Relaxed point defects in CdCaSe2 (R-3m)

Each is one defect in a periodic cell, named by the atoms that it adds and removes. Nearby atoms may have rearranged, and its site needn't be the most stable one. Unless it was free, the lattice is the bulk crystal's, which may come from another functional.

As in place of one Se atom (AsCa12Cd12Se23, charge +1, atomic moments summing to 1.1 μB), relaxed in r2SCAN+rVV10:
48
Lattice="-8.2288 2.3754 -6.6055 -2.0572 -8.314 -6.6055 -10.286 1.1877 6.6055" pbc="T T T"
Ca -10.315 -3.491 -9.922
Se -6.191 -5.945 -8.176
Se -8.244 -2.387 -8.176
Se -12.363 -2.337 -8.191
As -10.297 -5.942 -8.02
Cd -12.38 -4.689 -6.652
Cd -16.476 -4.752 -6.608
Cd -10.289 -1.174 -6.613
Cd -8.142 -4.698 -6.542
Se -14.404 -3.559 -5.054
Se -12.36 -0.007 -5.06
Se -8.215 -7.111 -5.048
Se -4.094 -7.125 -5.009
Se -18.536 -3.574 -4.986
Se -10.268 -3.555 -5.046
Se -6.146 -3.547 -5.034
Se -8.221 0.021 -5.01
Ca -10.362 1.146 -3.372
Ca -14.386 -5.929 -3.329
Ca -10.288 -5.938 -3.303
Ca -6.168 -5.926 -3.302
Ca -16.455 -2.373 -3.314
Ca -12.361 -2.386 -3.317
Ca -8.218 -2.376 -3.302
Ca -4.091 -2.36 -3.318
Ca -6.126 1.129 -3.316
Ca -14.42 1.179 -3.317
Se -12.358 -4.753 -1.572
Se -8.256 -4.765 -1.572
Se -14.414 -1.195 -1.585
Se -10.303 -1.188 -1.599
Se -6.148 -1.224 -1.587
Se -2.043 -1.179 -1.59
Se -16.467 2.366 -1.573
Se -12.353 2.363 -1.6
Cd -14.383 -3.556 -0.005
Cd -10.297 -3.577 -0.003
Cd -6.193 -3.575 -0.023
Cd -8.195 -0.062 -0.047
Cd -16.445 0.014 -0.004
Cd -12.336 0.006 -0.031
Cd -4.106 -0.008 -0.008
Cd -0.003 0 -0.001
Se -10.248 1.21 1.519
Se -12.327 -2.351 1.556
Se -8.228 -2.379 1.552
Se -14.374 1.192 1.555
Ca -10.27 -1.179 3.278

As in place of one Se atom (AsCa12Cd12Se23, charge +3), loosely relaxed in r2SCAN+rVV10:
48
Lattice="-8.2288 2.3754 -6.6055 -2.0572 -8.314 -6.6055 -10.286 1.1877 6.6055" pbc="T T T"
Ca -10.266 -3.347 -9.987
Se -12.339 -2.316 -8.189
Se -6.172 -5.91 -8.088
Se -8.279 -2.34 -8.143
Cd -16.489 -4.71 -6.655
Cd -10.297 -1.155 -6.573
Cd -12.581 -4.6 -6.511
Cd -7.984 -4.507 -6.495
Se -8.216 -7.097 -5.203
Se -10.305 -3.649 -5.207
Se -12.415 0.031 -5.122
Se -4.013 -7.074 -4.95
Se -18.559 -3.533 -4.988
Se -14.549 -3.515 -5.031
Se -6.063 -3.437 -4.971
Se -8.202 0.063 -5
Ca -6.015 1.207 -3.465
Ca -12.458 -2.413 -3.408
Ca -8.283 -2.364 -3.378
Ca -10.383 1.129 -3.435
Ca -10.335 -5.915 -3.34
Ca -6.092 -5.844 -3.316
Ca -3.987 -2.291 -3.337
Ca -14.422 1.177 -3.322
Ca -14.459 -5.885 -3.228
Ca -16.542 -2.387 -3.207
Se -10.45 -1.261 -1.785
Se -12.272 2.424 -1.655
Se -12.361 -4.74 -1.592
Se -8.247 -4.74 -1.647
Se -14.455 -1.169 -1.609
Se -6.174 -1.125 -1.596
Se -16.42 2.419 -1.599
Se -2.018 -1.161 -1.539
As -7.245 0.86 -0.751
Cd -10.323 -3.672 -0.062
Cd -12.457 0.05 -0.14
Cd -12.295 -7.092 -0.009
Cd -6.257 -3.567 -0.021
Cd -14.325 -3.497 -0.014
Cd -16.434 0.081 -0.01
Cd -3.851 0.06 0.064
Cd -9.123 -0.458 0.303
Se -12.252 -2.259 1.498
Se -14.338 1.237 1.507
Se -8.256 -2.481 1.634
Se -10.433 1.334 1.616
Ca -10.276 -1.133 3.38

As in place of one Se atom (AsCa12Cd12Se23, atomic moments summing to 0.6 μB), relaxed in r2SCAN+rVV10:
48
Lattice="-8.2288 2.3754 -6.6055 -2.0572 -8.314 -6.6055 -10.286 1.1877 6.6055" pbc="T T T"
Ca -10.286 -3.506 -9.861
Se -6.114 -5.954 -8.179
Se -12.37 -2.333 -8.184
Se -8.214 -2.317 -8.179
As -10.293 -5.943 -8.066
Cd -8.236 -4.753 -6.693
Cd -12.354 -4.728 -6.69
Cd -4.108 -4.752 -6.591
Cd -16.483 -4.747 -6.596
Cd -14.408 -1.191 -6.592
Cd -10.28 -1.173 -6.588
Cd -6.171 -1.18 -6.591
Cd -8.241 2.369 -6.598
Se -8.22 -7.13 -5.038
Se -4.084 -7.132 -4.978
Se -18.533 -3.573 -4.972
Se -14.398 -3.569 -5.047
Se -6.186 -3.57 -5.049
Se -10.285 -3.55 -5.037
Se -12.338 0.005 -5.03
Se -8.22 0.031 -4.978
Ca -14.382 -5.945 -3.319
Ca -10.279 -5.934 -3.315
Ca -6.181 -5.933 -3.303
Ca -16.455 -2.373 -3.301
Ca -12.359 -2.388 -3.314
Ca -8.229 -2.385 -3.303
Ca -4.112 -2.374 -3.333
Ca -14.419 1.18 -3.313
Ca -10.332 1.161 -3.256
Ca -6.124 1.16 -3.254
Se -12.344 -4.767 -1.566
Se -8.25 -4.763 -1.564
Se -14.411 -1.194 -1.575
Se -10.324 -1.236 -1.58
Se -6.148 -1.232 -1.578
Se -2.06 -1.189 -1.576
Se -16.472 2.382 -1.565
Se -12.403 2.367 -1.58
Cd -8.217 -0.021 -0.084
Cd -10.295 -3.587 0.008
Cd -12.336 0.005 -0.013
Cd -4.101 0.002 0.018
Se -10.265 1.202 1.546
Se -12.336 -2.367 1.57
Se -8.234 -2.369 1.558
Se -14.392 1.191 1.57
Ca -10.282 -1.168 3.286

As in place of one Se atom (AsCa12Cd12Se23, charge +2, atomic moments summing to 0.5 μB), loosely relaxed in r2SCAN+rVV10:
48
Lattice="-8.2288 2.3754 -6.6055 -2.0572 -8.314 -6.6055 -10.286 1.1877 6.6055" pbc="T T T"
Ca -10.281 -3.42 -10.026
Se -12.307 -2.241 -8.3
Se -6.267 -5.956 -8.144
Se -8.292 -2.452 -8.143
As -11.015 -6.36 -6.988
Cd -12.615 -4.303 -6.733
Cd -16.503 -4.733 -6.649
Cd -10.252 -1.135 -6.597
Cd -8.115 -4.683 -6.394
Se -12.365 -0.011 -5.088
Se -8.17 -7.117 -5.031
Se -4.056 -7.147 -4.98
Se -18.535 -3.572 -4.983
Se -14.456 -3.522 -5.008
Se -10.252 -3.512 -5.029
Se -6.081 -3.509 -5.042
Se -8.218 0.062 -4.98
Ca -3.999 -2.308 -3.421
Ca -6.044 1.124 -3.421
Ca -14.42 -5.872 -3.285
Ca -10.242 -5.912 -3.301
Ca -6.147 -5.918 -3.335
Ca -12.348 -2.393 -3.317
Ca -8.198 -2.364 -3.336
Ca -10.402 1.12 -3.337
Ca -14.418 1.195 -3.317
Ca -16.5 -2.4 -3.249
Se -6.036 -1.223 -1.694
Se -12.356 -4.762 -1.578
Se -8.204 -4.737 -1.567
Se -14.428 -1.203 -1.604
Se -10.301 -1.239 -1.615
Se -2.003 -1.157 -1.621
Se -16.474 2.371 -1.578
Se -12.392 2.389 -1.614
Cd -7.984 -0.463 -0.135
Cd -12.365 -0.012 -0.147
Cd -12.332 -7.118 -0.013
Cd -14.38 -3.568 -0.024
Cd -10.294 -3.612 -0.04
Cd -6.166 -3.559 -0.032
Cd -16.45 0.022 -0.022
Cd -4.053 0.006 0.008
Se -12.27 -2.32 1.501
Se -14.317 1.226 1.5
Se -10.258 1.203 1.537
Se -8.222 -2.441 1.598
Ca -10.239 -1.239 3.323

As in place of one Se atom (AsCa25Cd25Se49, charge -1), relaxed in r2SCAN+rVV10:
100
Lattice="-10.286 -5.9386 6.6055 0 11.8772 6.6055 -10.286 5.9386 -6.6055" pbc="T T T"
Cd -10.285 5.941 -6.601
Ca -12.318 4.767 -3.262
Ca -8.251 4.766 -3.263
Ca -10.285 8.289 -3.263
Se -12.372 2.346 -1.587
Se -8.196 2.346 -1.586
Se -16.46 2.374 -1.581
Se -4.11 2.374 -1.581
Se -14.441 5.929 -1.588
Se -6.129 5.928 -1.588
Se -12.353 9.546 -1.587
Se -8.217 9.545 -1.587
Se -10.285 13.069 -1.581
As -10.285 5.94 -1.536
Cd -10.285 3.682 -0.085
Cd -12.239 7.07 -0.084
Cd -8.332 7.07 -0.083
Cd -16.46 0.005 0.004
Cd -12.337 0.016 0.002
Cd -8.23 0.017 0.002
Cd -4.109 0.005 0.005
Cd -18.513 3.561 0.004
Cd -14.384 3.574 0.006
Cd -6.185 3.575 0.006
Cd -2.056 3.56 0.005
Cd -16.441 7.126 0.001
Cd -4.128 7.125 0.001
Cd -14.388 10.682 0.002
Cd -10.284 10.675 0.005
Cd -6.181 10.681 0.001
Cd -12.337 14.257 0.005
Cd -8.232 14.257 0.005
Se -18.51 1.193 1.569
Se -14.404 1.19 1.578
Se -10.283 1.231 1.55
Se -6.164 1.189 1.578
Se -2.059 1.193 1.569
Se -12.38 4.732 1.635
Se -8.188 4.732 1.634
Se -16.459 4.751 1.577
Se -4.109 4.751 1.578
Se -14.365 8.299 1.551
Se -6.203 8.298 1.55
Se -10.284 8.364 1.635
Se -12.34 11.887 1.578
Se -8.228 11.886 1.578
Se -10.284 15.44 1.569
Ca -14.394 -1.187 3.297
Ca -10.284 -1.161 3.283
Ca -6.175 -1.187 3.297
Ca -16.46 2.376 3.314
Ca -12.341 2.374 3.305
Ca -8.227 2.374 3.304
Ca -4.109 2.376 3.313
Ca -18.512 5.947 3.296
Ca -14.402 5.944 3.305
Ca -10.284 5.941 3.272
Ca -6.167 5.944 3.304
Ca -2.057 5.946 3.297
Ca -16.435 9.492 3.283
Ca -12.345 9.506 3.304
Ca -8.223 9.506 3.305
Ca -4.134 9.492 3.283
Ca -14.403 13.064 3.297
Ca -10.284 13.072 3.314
Ca -6.166 13.064 3.296
Se -10.285 -3.558 5.021
Se -12.336 -0.004 5.03
Se -8.234 -0.004 5.03
Se -14.4 3.564 5.039
Se -10.284 3.565 5.036
Se -6.169 3.564 5.039
Se -16.458 7.135 5.031
Se -12.342 7.128 5.036
Se -8.228 7.128 5.036
Se -4.111 7.135 5.031
Se -18.51 10.689 5.021
Se -14.407 10.688 5.031
Se -10.285 10.693 5.039
Se -6.163 10.689 5.031
Se -2.06 10.689 5.021
Cd -10.285 1.18 6.603
Cd -12.339 4.755 6.595
Cd -8.23 4.755 6.595
Cd -14.408 8.321 6.603
Cd -10.284 8.313 6.596
Cd -6.161 8.321 6.603
Se -10.285 -1.191 8.181
Se -12.342 2.382 8.176
Se -8.226 2.383 8.175
Se -14.396 5.939 8.176
Se -10.285 5.942 8.187
Se -6.172 5.94 8.176
Se -16.462 9.508 8.181
Se -12.337 9.505 8.176
Se -8.23 9.504 8.175
Se -4.107 9.508 8.182
Ca -10.285 3.565 9.908
Ca -12.342 7.129 9.908
Ca -8.227 7.129 9.907
